Relaxed surfaces of CuBi (Pmma)

Miller indices refer to the conventional cell with roughly a = 5.2 Å, b = 4.2 Å, c = 8.0 Å. A slab's termination, or an adsorbate's site, needn't be the most stable one. Unless it was free, the lattice is the bulk crystal's, which may come from another functional.

A (001) slab with C added as an adsorbate (Bi8CCu8), relaxed in RPBE with the first 10 atoms held:
17
Lattice="4.2249 5.1673 0 -4.2249 5.1673 0 0 0 19.6438" pbc="T T F"
Bi 0 3.875 5.989
Bi 0 9.043 5.989
Bi -2.112 6.459 6.472
Bi 2.112 6.459 6.472
Cu -2.112 3.875 7.923
Cu 2.112 3.875 7.923
Cu 0 0 8.572
Cu 0 2.584 8.572
Cu 0 5.167 8.572
Cu 0 7.751 8.572
Cu -2.112 6.459 9.16
Cu 2.112 6.459 9.183
Bi -2.112 3.876 10.694
Bi 2.112 3.875 10.694
C 2.112 6.459 11.172
Bi 0.215 1.292 11.348
Bi -0.215 6.459 11.348

A (001) slab with C added as an adsorbate (Bi8CCu8), relaxed in RPBE with the first 10 atoms held:
17
Lattice="4.2249 5.1673 0 -4.2249 5.1673 0 0 0 19.6438" pbc="T T F"
Bi 0 3.875 5.989
Bi 0 9.043 5.989
Bi -2.112 6.459 6.472
Bi 2.112 6.459 6.472
Cu -2.112 3.875 7.923
Cu 2.112 3.875 7.923
Cu 0 0 8.572
Cu 0 2.584 8.572
Cu 0 5.167 8.572
Cu 0 7.751 8.572
Cu 2.084 6.342 9.289
Cu -2.141 6.576 9.289
C 1.176 3.875 9.603
Bi -2.185 3.875 10.681
Bi -0.208 0.918 11.269
Bi -0.208 6.833 11.269
Bi 1.506 3.875 11.811

A (001) slab with CH3 added as an adsorbate (Bi16CCu16H3), relaxed in RPBE with the first 16 atoms held:
36
Lattice="4.2249 5.1673 0 -4.2249 5.1673 0 0 0 27.6066" pbc="T T F"
Bi 0 3.875 5.61
Bi 0 9.043 5.61
Bi -2.112 6.459 6.095
Bi 2.112 6.459 6.095
Cu -2.112 3.875 7.547
Cu 2.112 3.875 7.547
Cu 0 0.002 8.185
Cu 0 2.582 8.185
Cu 0 5.169 8.185
Cu 0 7.749 8.185
Cu -2.112 6.459 8.844
Cu 2.112 6.459 8.844
Bi -2.112 3.875 10.305
Bi 2.112 3.875 10.305
Bi 0 1.292 10.784
Bi 0 6.459 10.784
Bi 0.346 3.875 14.42
Bi 0.248 9.043 14.404
Bi -1.786 6.367 14.9
Bi 2.439 6.551 14.9
Cu -1.826 3.875 16.362
Cu 2.384 3.875 16.493
Cu -3.93 5.182 16.915
Cu 0.295 7.736 16.915
Cu 0.251 2.577 17.001
Cu 0.251 5.174 17.001
Cu 2.377 6.419 17.663
Cu -1.848 6.499 17.663
Bi -1.589 3.875 19.13
Bi 0.244 1 19.555
Bi 0.244 6.751 19.555
Bi 1.936 3.875 20.027
C 2.016 3.875 22.402
H 3.066 3.875 22.72
H 1.51 2.977 22.775
H 1.51 4.774 22.775
